Relaxed structures from a DFT study of these cases:
- interstitial C in AuAl2 (Fm-3m)
- C on Al's site in AuAl2 (Fm-3m)
- C on Au's site in AuAl2 (Fm-3m)

They can include metastable forms and reference structures, such as a clean host or a free molecule. Learned potentials proposed many of the starting structures, and made any amorphous part.

A periodic cell (Al128Au64C), relaxed in r2SCAN:
193
Lattice="0 12.0247 12.0247 12.0247 0 12.0247 12.0247 12.0247 0" pbc="T T T"
Au 5.93 5.991 0.083
Al 1.495 1.437 1.495
Al 7.516 7.52 1.519
Al 10.516 10.496 1.501
Al 4.439 4.353 1.574
C 3.006 4.537 3.006
Au 9.004 6.004 3.006
Au 9.018 12.016 3.006
Au 11.971 14.948 3.006
Al 1.574 4.353 4.439
Al 4.439 4.353 4.439
Al 4.517 1.437 4.517
Al 7.497 4.494 4.493
Al 7.516 7.52 4.493
Al 10.515 7.502 4.513
Al 10.516 10.496 4.511
Al 13.52 10.494 4.517
Al 10.504 13.49 4.541
Al 13.52 13.462 4.517
Al 4.598 7.733 4.598
Al 7.538 10.554 4.55
Au 0.083 5.991 5.93
Au 5.93 5.991 5.93
Au 9.007 3.018 6.017
Au 12.022 6.008 6.015
Au 9.009 8.997 6.019
Au 12.012 11.988 6.025
Au 6.031 12.06 6.031
Au 9.03 15.042 6.017
Au 15.031 14.948 6.066
Al 7.515 1.495 7.515
Al 4.493 4.494 7.497
Al 7.486 4.527 7.486
Al 10.519 4.512 7.518
Al 1.519 7.52 7.516
Al 4.493 7.52 7.516
Al 7.488 7.482 7.488
Al 10.52 7.505 7.517
Al 13.524 7.502 7.522
Al 7.518 10.515 7.518
Al 10.511 10.498 7.526
Al 13.526 10.496 7.521
Al 16.536 10.496 7.521
Al 4.55 10.554 7.538
Al 7.527 13.543 7.527
Al 10.522 13.52 7.515
Al 13.496 13.49 7.533
Al 16.565 13.49 7.533
Al 13.544 16.518 7.497
Al 10.551 16.552 7.486
Au 9.019 -0.002 9.019
Au 6.017 3.018 9.007
Au 12.021 3.018 9.03
Au 3.006 6.004 9.004
Au 9.019 6.005 9.019
Au 15.031 6.004 9.033
Au 6.019 8.997 9.009
Au 12.018 8.997 9.028
Au 3.006 12.016 9.018
Au 9.019 12.023 9.019
Au 15.031 12.016 9.019
Au 6.017 15.042 9.03
Au 12.021 15.042 9.007
Au 9.019 18.03 9.019
Au 12.018 21.022 9.009
Al 10.522 1.495 10.522
Al 7.518 4.512 10.519
Al 13.544 4.494 10.541
Al 4.513 7.502 10.515
Al 7.517 7.505 10.52
Al 10.549 7.482 10.549
Al 13.544 7.52 10.521
Al 16.518 7.52 10.521
Al 1.501 10.496 10.516
Al 4.511 10.496 10.516
Al 7.526 10.498 10.511
Al 10.519 10.515 10.519
Al 19.543 10.515 10.519
Al 13.487 10.554 10.499
Al 16.575 10.554 10.499
Al 4.541 13.49 10.504
Al 7.515 13.52 10.522
Al 10.51 13.543 10.51
Al 13.53 13.544 10.512
Al 16.532 13.544 10.512
Al 19.552 13.543 10.51
Al 10.519 16.537 10.519
Al 13.524 16.539 10.514
Al 16.538 16.539 10.514
Al 10.52 19.53 10.52
Al 13.524 19.527 10.515
Al 10.551 4.527 10.551
Al 7.486 16.552 10.551
Au 9.03 3.018 12.021
Au 6.015 6.008 12.022
Au 9.028 8.997 12.018
Au 15.031 9.112 11.975
Au 6.025 11.988 12.012
Au 12.006 12.06 12.006
Au 18.056 12.06 12.006
Au 3.006 14.948 11.971
Au 9.007 15.042 12.021
Au 15.031 15.041 12.017
Au 12.022 18.033 12.022
Au 9.009 21.022 12.018
Au 15.031 21.024 12.018
Au 12.012 24.012 12.012
Au 12.107 5.991 12.107
Al 13.439 7.733 13.439
Al 16.623 7.733 13.439
Al 10.541 4.494 13.544
Al 7.522 7.502 13.524
Al 10.521 7.52 13.544
Al 4.517 10.494 13.52
Al 7.521 10.496 13.526
Al 10.499 10.554 13.487
Al 13.519 10.602 13.519
Al 16.543 10.602 13.519
Al 19.563 10.554 13.487
Al 4.517 13.462 13.52
Al 7.533 13.49 13.496
Al 10.512 13.544 13.53
Al 19.549 13.544 13.53
Al 22.528 13.49 13.496
Al 13.517 13.554 13.517
Al 16.545 13.554 13.517
Al 7.497 16.518 13.544
Al 10.514 16.539 13.524
Al 13.527 16.539 13.527
Al 16.535 16.539 13.527
Al 19.548 16.539 13.524
Al 10.515 19.527 13.524
Al 13.525 19.528 13.525
Al 16.537 19.528 13.525
Al 13.52 22.519 13.52
Al 13.599 4.353 13.599
Au 9.033 6.004 15.031
Au 15.031 6.641 15.031
Au 11.975 9.112 15.031
Au 18.086 9.112 15.031
Au 9.019 12.016 15.031
Au 15.031 12.074 15.031
Au 6.066 14.948 15.031
Au 12.017 15.041 15.031
Au 18.045 15.041 15.031
Au 15.031 18.036 15.031
Au 12.018 21.024 15.031
Au 18.043 21.024 15.031
Au 15.031 24.01 15.031
Al 10.521 7.52 16.518
Al 7.521 10.496 16.536
Al 13.519 10.602 16.543
Al 16.543 10.602 16.543
Al 10.512 13.544 16.532
Al 19.549 13.544 16.532
Al 13.517 13.554 16.545
Al 16.545 13.554 16.545
Al 10.514 16.539 16.538
Al 13.527 16.539 16.535
Al 16.535 16.539 16.535
Al 19.548 16.539 16.538
Al 22.565 16.518 16.518
Al 13.525 19.528 16.537
Al 16.537 19.528 16.537
Al 19.547 19.527 16.538
Al 16.541 22.519 16.541
Al 13.439 7.733 16.623
Al 10.499 10.554 16.575
Al 7.533 13.49 16.565
Au 15.031 15.041 18.045
Au 18.04 18.033 18.04
Au 15.031 21.024 18.043
Au 21.053 21.022 18.044
Au 18.05 24.012 18.05
Au 15.031 9.112 18.086
Au 12.006 12.06 18.056
Al 10.519 10.515 19.543
Al 13.53 13.544 19.549
Al 16.532 13.544 19.549
Al 13.524 16.539 19.548
Al 16.538 16.539 19.548
Al 19.542 16.537 19.542
Al 16.538 19.527 19.547
Al 19.542 19.53 19.542
Al 22.573 19.506 19.513
Al 13.487 10.554 19.563
Al 10.51 13.543 19.552
Al 19.551 22.523 19.551
Au 18.044 21.022 21.053
Al 13.496 13.49 22.528
Al 22.536 22.523 22.536
Al 16.518 16.518 22.565
Al 19.513 19.506 22.573

A periodic cell (Al127Au64C), relaxed in r2SCAN:
192
Lattice="0 12.0247 12.0247 12.0247 0 12.0247 12.0247 12.0247 0" pbc="T T T"
Au 5.996 5.996 0.001
Au 9.034 9.034 0.001
Au 0.059 0.059 0.059
Au 2.947 2.947 0.059
C 1.503 1.503 1.503
Al 4.494 4.494 1.513
Al 7.515 7.515 1.493
Al 10.537 10.537 1.513
Au 2.947 0.059 2.947
Au 0.059 2.947 2.947
Au 6.014 3.006 3.006
Au 3.006 6.014 3.006
Au 9.017 6.014 3.003
Au 6.014 9.017 3.003
Au 12.025 9.017 3.006
Au 9.017 12.025 3.006
Al 4.494 1.513 4.494
Al 1.513 4.494 4.494
Al 4.513 4.513 4.513
Al 7.517 4.51 4.51
Al 4.51 7.517 4.51
Al 7.515 7.515 4.509
Al 10.521 7.514 4.51
Al 7.514 10.521 4.51
Al 10.517 10.517 4.513
Al 13.518 10.537 4.494
Al 10.537 13.518 4.494
Al 13.528 13.528 4.503
Au 5.996 0.001 5.996
Au 3.006 3.006 6.014
Au 9.017 3.003 6.014
Au 0.001 5.996 5.996
Au 6.013 6.013 6.013
Au 12.027 6.014 6.014
Au 3.003 9.017 6.014
Au 9.018 9.018 6.013
Au 15.03 9.034 5.996
Au 6.014 12.027 6.014
Au 12.025 12.025 6.014
Au 9.034 15.03 5.996
Al 7.515 1.493 7.515
Al 4.51 4.51 7.517
Al 7.515 4.509 7.515
Al 10.521 4.51 7.514
Al 1.493 7.515 7.515
Al 4.509 7.515 7.515
Al 7.515 7.515 7.515
Al 10.522 7.515 7.515
Al 13.538 7.515 7.515
Al 4.51 10.521 7.514
Al 7.515 10.522 7.515
Al 10.521 10.521 7.517
Al 13.53 10.524 7.514
Al 16.535 10.521 7.512
Al 7.515 13.538 7.515
Al 10.524 13.53 7.514
Al 13.528 13.528 7.52
Al 16.532 13.526 7.514
Al 10.521 16.535 7.512
Al 13.526 16.532 7.514
Au 9.034 0.001 9.034
Au 6.014 3.003 9.017
Au 12.025 3.006 9.017
Au 3.003 6.014 9.017
Au 9.018 6.013 9.018
Au 15.03 5.996 9.034
Au 0.001 9.034 9.034
Au 6.013 9.018 9.018
Au 12.027 9.017 9.017
Au 18.038 9.018 9.018
Au 3.006 12.025 9.017
Au 9.017 12.027 9.017
Au 15.032 12.024 9.02
Au 5.996 15.03 9.034
Au 12.024 15.032 9.02
Au 9.018 18.038 9.018
Al 10.537 1.513 10.537
Al 7.514 4.51 10.521
Al 10.517 4.513 10.517
Al 13.518 4.494 10.537
Al 4.51 7.514 10.521
Al 7.515 7.515 10.522
Al 10.521 7.517 10.521
Al 13.53 7.514 10.524
Al 16.535 7.512 10.521
Al 1.513 10.537 10.537
Al 4.513 10.517 10.517
Al 7.517 10.521 10.521
Al 10.522 10.522 10.522
Al 13.529 10.522 10.522
Al 16.536 10.52 10.52
Al 19.543 10.521 10.521
Al 4.494 13.518 10.537
Al 7.514 13.53 10.524
Al 10.522 13.529 10.522
Al 13.528 13.528 10.522
Al 16.534 13.527 10.522
Al 19.541 13.526 10.524
Al 7.512 16.535 10.521
Al 10.52 16.536 10.52
Al 13.527 16.534 10.522
Al 16.534 16.534 10.522
Al 10.521 19.543 10.521
Al 13.526 19.541 10.524
Au 9.017 3.006 12.025
Au 6.014 6.014 12.027
Au 12.025 6.014 12.025
Au 3.006 9.017 12.025
Au 9.017 9.017 12.027
Au 15.032 9.02 12.024
Au 6.014 12.025 12.025
Au 12.024 12.024 12.024
Au 18.036 12.024 12.024
Au 9.02 15.032 12.024
Au 15.031 15.031 12.024
Au 12.024 18.036 12.024
Al 10.537 4.494 13.518
Al 13.528 4.503 13.528
Al 7.515 7.515 13.538
Al 10.524 7.514 13.53
Al 13.528 7.52 13.528
Al 16.532 7.514 13.526
Al 4.494 10.537 13.518
Al 7.514 10.524 13.53
Al 10.522 10.522 13.529
Al 13.528 10.522 13.528
Al 16.534 10.522 13.527
Al 19.541 10.524 13.526
Al 4.503 13.528 13.528
Al 7.52 13.528 13.528
Al 10.522 13.528 13.528
Al 13.528 13.528 13.528
Al 16.534 13.528 13.528
Al 19.536 13.528 13.528
Al 22.553 13.528 13.528
Al 7.514 16.532 13.526
Al 10.522 16.534 13.527
Al 13.528 16.534 13.528
Al 16.534 16.534 13.529
Al 19.541 16.532 13.53
Al 10.524 19.541 13.526
Al 13.528 19.536 13.528
Al 16.532 19.541 13.53
Al 13.528 22.553 13.528
Au 9.034 5.996 15.03
Au 5.996 9.034 15.03
Au 12.024 9.02 15.032
Au 9.02 12.024 15.032
Au 15.031 12.024 15.031
Au 12.024 15.031 15.031
Au 18.036 15.032 15.032
Au 15.032 18.036 15.032
Al 10.521 7.512 16.535
Al 13.526 7.514 16.532
Al 7.512 10.521 16.535
Al 10.52 10.52 16.536
Al 13.527 10.522 16.534
Al 16.534 10.522 16.534
Al 7.514 13.526 16.532
Al 10.522 13.527 16.534
Al 13.528 13.528 16.534
Al 16.534 13.529 16.534
Al 19.541 13.53 16.532
Al 10.522 16.534 16.534
Al 13.529 16.534 16.534
Al 16.536 16.536 16.536
Al 19.543 16.535 16.535
Al 22.588 16.493 16.493
Al 13.53 19.541 16.532
Al 16.535 19.543 16.535
Al 19.54 19.54 16.525
Al 16.493 22.588 16.493
Au 9.018 9.018 18.038
Au 12.024 12.024 18.036
Au 15.032 15.032 18.036
Au 18.038 18.038 18.038
Al 10.521 10.521 19.543
Al 13.526 10.524 19.541
Al 10.524 13.526 19.541
Al 13.528 13.528 19.536
Al 16.532 13.53 19.541
Al 13.53 16.532 19.541
Al 16.535 16.535 19.543
Al 19.54 16.525 19.54
Al 16.525 19.54 19.54
Al 19.54 19.54 19.54
Al 22.555 19.54 19.54
Al 19.54 22.555 19.54
Al 13.528 13.528 22.553
Al 16.493 16.493 22.588
Al 19.54 19.54 22.555
Al 22.588 22.588 22.588

A periodic cell (Al128Au63C), relaxed in r2SCAN:
192
Lattice="0 12.0247 12.0247 12.0247 0 12.0247 12.0247 12.0247 0" pbc="T T T"
Al 1.385 1.344 1.324
Al 4.486 4.491 1.476
Al 7.53 7.532 1.49
Al 10.495 10.451 1.574
Au 0 2.91 2.913
Au 2.951 0.004 2.954
Au 5.999 3.003 3
Au 9.006 6.007 3.007
Au 12.025 9.021 3.003
Au 9.074 12.028 2.954
Al 4.484 1.487 4.487
Al 1.471 4.477 4.476
Al 4.5 4.507 4.504
Al 7.504 4.507 4.508
Al 4.497 7.516 4.509
Al 7.507 7.515 4.51
Al 10.514 7.517 4.508
Al 7.53 10.535 4.492
Al 10.52 10.517 4.544
Al 13.53 10.517 4.544
Al 10.529 13.521 4.506
Al 13.52 13.521 4.506
Au 6.008 0.002 6.007
Au 9.011 3.005 6.013
Au 0 6.013 6.012
Au 5.999 6.011 6.014
Au 12.025 6.021 6.004
Au 9.006 9.017 6.017
Au 12.025 12.024 6.014
Au 9.028 15.029 6.005
Au 15.021 15.029 6.005
Al 7.529 1.486 7.53
Al 4.499 4.507 7.518
Al 7.509 4.51 7.515
Al 10.52 4.517 7.508
Al 1.471 7.548 7.548
Al 4.5 7.52 7.517
Al 7.504 7.516 7.518
Al 10.518 7.515 7.515
Al 13.531 7.515 7.515
Al 4.486 10.548 7.534
Al 7.507 10.524 7.518
Al 10.517 10.52 7.519
Al 13.532 10.52 7.519
Al 16.542 10.524 7.518
Al 7.517 13.529 7.51
Al 10.523 13.526 7.515
Al 13.526 13.526 7.515
Al 16.533 13.529 7.51
Al 10.525 16.537 7.512
Al 13.525 16.537 7.512
Au 12.025 3.013 9.011
Au 9.011 6.012 9.02
Au 5.999 9.025 9.021
Au 12.025 9.018 9.019
Au 9.017 12.024 9.019
Au 15.032 12.024 9.019
Au 6.012 15.029 9.02
Au 12.025 15.031 9.019
Au 18.038 15.029 9.02
Au 9.028 18.044 9.02
Au 15.021 18.044 9.02
Au 9.076 0.011 9.074
Au 0 9.112 9.114
Al 10.621 1.482 10.542
Al 7.529 4.495 10.538
Al 10.526 4.52 10.516
Al 13.524 4.52 10.516
Al 4.484 7.537 10.537
Al 7.507 7.519 10.521
Al 10.52 7.515 10.522
Al 13.529 7.515 10.522
Al 16.542 7.519 10.521
Al 4.501 10.531 10.524
Al 7.511 10.523 10.523
Al 10.522 10.523 10.522
Al 13.528 10.523 10.522
Al 16.539 10.523 10.523
Al 19.548 10.531 10.524
Al 4.514 13.525 10.524
Al 7.515 13.526 10.523
Al 10.522 13.527 10.522
Al 13.527 13.527 10.522
Al 16.534 13.526 10.523
Al 19.536 13.525 10.524
Al 7.517 16.539 10.52
Al 10.523 16.534 10.523
Al 13.526 16.534 10.523
Al 16.533 16.539 10.52
Al 10.529 19.544 10.528
Al 13.52 19.544 10.528
Al 1.385 10.701 10.681
C 12.025 0.307 11.717
Au 9.076 2.951 12.014
Au 6.008 6.018 12.023
Au 12.025 6.012 12.022
Au 18.041 6.018 12.023
Au 9.018 9.018 12.024
Au 15.032 9.018 12.024
Au 2.951 9.071 12.021
Au 6.009 12.025 12.024
Au 12.025 12.026 12.024
Au 18.04 12.025 12.024
Au 9.017 15.03 12.025
Au 15.032 15.03 12.025
Au 12.025 18.035 12.026
Au 9.074 21.096 12.021
Al 22.665 13.368 13.348
Al 10.531 4.496 13.514
Al 13.518 4.496 13.514
Al 7.519 7.509 13.53
Al 10.526 7.514 13.523
Al 13.524 7.514 13.523
Al 16.531 7.509 13.53
Al 4.533 10.523 13.526
Al 7.518 10.523 13.527
Al 10.522 10.522 13.528
Al 13.528 10.522 13.528
Al 16.531 10.523 13.527
Al 19.516 10.523 13.526
Al 4.501 13.526 13.519
Al 7.511 13.527 13.526
Al 10.522 13.527 13.527
Al 13.528 13.527 13.527
Al 16.539 13.527 13.526
Al 19.548 13.526 13.519
Al 7.507 16.532 13.526
Al 10.517 16.53 13.53
Al 13.532 16.53 13.53
Al 16.542 16.532 13.526
Al 19.563 16.515 13.501
Al 10.52 19.505 13.532
Al 13.53 19.505 13.532
Al 16.52 19.557 13.514
Al 13.554 22.475 13.599
Au 9.031 6.001 15.024
Au 15.018 6.001 15.024
Au 6.017 9.018 15.032
Au 12.025 9.018 15.031
Au 18.032 9.018 15.032
Au 9.018 12.025 15.031
Au 15.032 12.025 15.031
Au 12.025 15.03 15.032
Au 18.051 15.028 15.024
Au 15.043 18.032 15.032
Al 10.522 7.513 16.537
Al 13.528 7.513 16.537
Al 7.519 10.519 16.54
Al 10.526 10.526 16.536
Al 13.524 10.526 16.536
Al 16.531 10.519 16.54
Al 7.507 13.528 16.531
Al 10.52 13.528 16.535
Al 13.529 13.528 16.535
Al 16.542 13.528 16.531
Al 19.565 13.512 16.512
Al 10.518 16.534 16.534
Al 13.531 16.534 16.534
Al 16.546 16.532 16.533
Al 19.55 16.532 16.529
Al 22.578 16.501 16.501
Al 13.536 19.541 16.533
Al 16.542 19.539 16.535
Al 19.553 19.541 16.534
Al 16.52 22.56 16.517
Au 9.031 9.025 18.048
Au 15.018 9.025 18.048
Au 12.025 12.028 18.038
Au 18.041 12.026 18.032
Au 15.038 15.029 18.037
Au 18.05 18.036 18.038
Au 15.043 21.042 18.042
Al 10.526 13.533 19.53
Al 13.524 13.533 19.53
Al 13.529 16.542 19.532
Al 16.54 16.535 19.539
Al 19.551 16.532 19.542
Al 16.546 19.541 19.542
Al 19.55 19.545 19.542
Al 10.531 10.536 19.553
Al 13.518 10.536 19.553
Al 16.521 13.511 19.555
Al 22.578 19.573 19.573
Al 19.563 22.573 19.559
Au 15.038 18.037 21.045
Au 18.051 21.05 21.046
Au 14.974 12.035 21.099
Al 13.428 13.507 22.567
Al 16.521 16.52 22.563
Al 19.565 19.562 22.562
Al 22.665 22.726 22.706
Au 14.974 14.976 24.039

A periodic cell (Al128Au63C), relaxed in r2SCAN:
192
Lattice="0 12.0247 12.0247 12.0247 0 12.0247 12.0247 12.0247 0" pbc="T T T"
Au 2.936 2.93 0.007
Au 6.007 6.008 0.001
Au 9.092 9.094 0.009
Al 1.276 1.313 1.313
Al 10.615 10.681 1.43
Al 4.48 4.478 1.482
Al 7.537 7.537 1.479
Au 2.936 0.007 2.93
Au 6.016 9.016 2.999
Au 12.014 9.075 2.95
Al 4.48 1.482 4.478
Al 1.471 4.483 4.483
Al 4.503 4.502 4.502
Al 7.518 4.503 4.503
Al 4.506 7.507 4.501
Al 7.516 7.514 4.504
Al 10.538 7.534 4.488
Al 7.514 10.529 4.507
Al 10.517 10.528 4.508
Al 13.52 10.528 4.519
Al 10.519 13.522 4.517
Al 13.515 13.522 4.491
Au 6.007 0.001 6.008
Au 6.013 6.004 6.004
Au 12.023 6.013 6.013
Au 3.005 9.01 6.006
Au 9.021 9.017 6.006
Au 15.028 9.025 6.01
Au 6.003 12.025 6.021
Au 12.023 12.025 6.009
Au 9.021 15.035 6.012
Au 15.021 15.023 5.998
Al 7.537 1.479 7.537
Al 4.506 4.501 7.507
Al 7.516 4.504 7.514
Al 10.538 4.488 7.534
Al 1.487 7.534 7.534
Al 4.509 7.51 7.51
Al 7.518 7.508 7.508
Al 10.522 7.513 7.513
Al 13.53 7.514 7.514
Al 4.504 10.518 7.519
Al 7.518 10.521 7.511
Al 10.522 10.521 7.512
Al 13.525 10.524 7.516
Al 16.539 10.521 7.516
Al 7.514 13.53 7.516
Al 10.523 13.528 7.515
Al 13.524 13.525 7.511
Al 16.532 13.528 7.508
Al 10.521 16.542 7.519
Al 13.527 16.531 7.506
Au 6.016 2.999 9.016
Au 3.005 6.006 9.01
Au 9.021 6.006 9.017
Au 15.028 6.01 9.025
Au 6.021 9.009 9.009
Au 12.025 9.018 9.018
Au 18.05 9.03 9.03
Au 2.992 12.021 9.038
Au 9.02 12.024 9.017
Au 15.031 12.025 9.018
Au 6.014 15.039 9.022
Au 12.025 15.031 9.017
Au 9.023 18.05 9.029
Au 9.092 0.009 9.094
Au 12.014 2.95 9.075
Al 7.514 4.507 10.529
Al 10.517 4.508 10.528
Al 13.52 4.519 10.528
Al 4.504 7.519 10.518
Al 7.518 7.511 10.521
Al 10.522 7.512 10.521
Al 13.525 7.516 10.524
Al 16.539 7.516 10.521
Al 1.58 10.483 10.483
Al 4.55 10.515 10.515
Al 7.521 10.517 10.517
Al 10.523 10.522 10.522
Al 13.527 10.522 10.522
Al 16.536 10.526 10.526
Al 19.557 10.536 10.536
Al 4.533 13.525 10.522
Al 7.52 13.53 10.521
Al 10.523 13.528 10.522
Al 13.527 13.528 10.521
Al 16.535 13.526 10.523
Al 19.543 13.528 10.53
Al 7.517 16.541 10.524
Al 10.524 16.537 10.524
Al 13.528 16.531 10.52
Al 16.535 16.533 10.518
Al 13.531 19.512 10.521
Al 10.526 19.551 10.534
Al 10.615 1.43 10.681
Au 6.003 6.021 12.025
Au 12.023 6.009 12.025
Au 2.992 9.038 12.021
Au 9.02 9.017 12.024
Au 15.031 9.018 12.025
Au 6.017 12.024 12.024
Au 12.024 12.025 12.025
Au 18.036 12.026 12.026
Au 9.02 15.032 12.024
Au 15.031 15.031 12.025
Au 21.051 15.02 12.028
Au 12.025 18.039 12.025
C 23.618 12.178 12.178
Al 10.519 4.517 13.522
Al 13.515 4.491 13.522
Al 7.514 7.516 13.53
Al 10.523 7.515 13.528
Al 13.524 7.511 13.525
Al 16.532 7.508 13.528
Al 4.533 10.522 13.525
Al 7.52 10.521 13.53
Al 10.523 10.522 13.528
Al 13.527 10.521 13.528
Al 16.535 10.523 13.526
Al 19.543 10.53 13.528
Al 4.508 13.522 13.522
Al 7.516 13.527 13.527
Al 10.523 13.528 13.528
Al 13.526 13.527 13.527
Al 16.534 13.529 13.529
Al 19.523 13.53 13.53
Al 22.522 13.48 13.48
Al 7.512 16.535 13.527
Al 10.524 16.535 13.526
Al 13.528 16.534 13.53
Al 16.531 16.539 13.53
Al 19.537 16.537 13.524
Al 10.525 19.542 13.523
Al 13.526 19.522 13.527
Al 16.526 19.55 13.528
Al 13.537 22.516 13.506
Au 9.021 6.012 15.035
Au 15.021 5.998 15.023
Au 6.014 9.022 15.039
Au 12.025 9.017 15.031
Au 9.02 12.024 15.032
Au 15.031 12.025 15.031
Au 21.051 12.028 15.02
Au 6.008 15.026 15.026
Au 12.026 15.031 15.031
Au 18.034 15.036 15.036
Au 24.037 14.962 14.962
Au 9.02 18.04 15.025
Au 15.028 18.042 15.037
Al 10.521 7.519 16.542
Al 13.527 7.506 16.531
Al 7.517 10.524 16.541
Al 10.524 10.524 16.537
Al 13.528 10.52 16.531
Al 16.535 10.518 16.533
Al 7.512 13.527 16.535
Al 10.524 13.526 16.535
Al 13.528 13.53 16.534
Al 16.531 13.53 16.539
Al 19.537 13.524 16.537
Al 10.521 16.536 16.536
Al 13.525 16.537 16.537
Al 16.532 16.541 16.541
Al 19.539 16.539 16.539
Al 22.566 16.517 16.517
Al 16.532 19.545 16.538
Al 19.545 19.547 16.541
Al 13.506 19.561 16.518
Al 16.509 22.568 16.51
Au 12.025 12.025 18.039
Au 9.02 15.025 18.04
Au 15.028 15.037 18.042
Au 18.04 18.045 18.045
Au 24.047 18.042 18.042
Au 9.023 9.029 18.05
Al 13.531 10.521 19.512
Al 10.525 13.523 19.542
Al 13.526 13.527 19.522
Al 16.532 16.538 19.545
Al 19.545 16.541 19.547
Al 16.534 19.548 19.548
Al 19.543 19.549 19.549
Al 10.526 10.534 19.551
Al 16.526 13.528 19.55
Al 13.506 16.518 19.561
Al 22.565 19.568 19.568
Al 19.565 22.579 19.568
Au 24.046 21.107 21.107
Al 13.537 13.506 22.516
Al 16.509 16.51 22.568
Al 19.565 19.568 22.579
Al 22.705 22.713 22.713
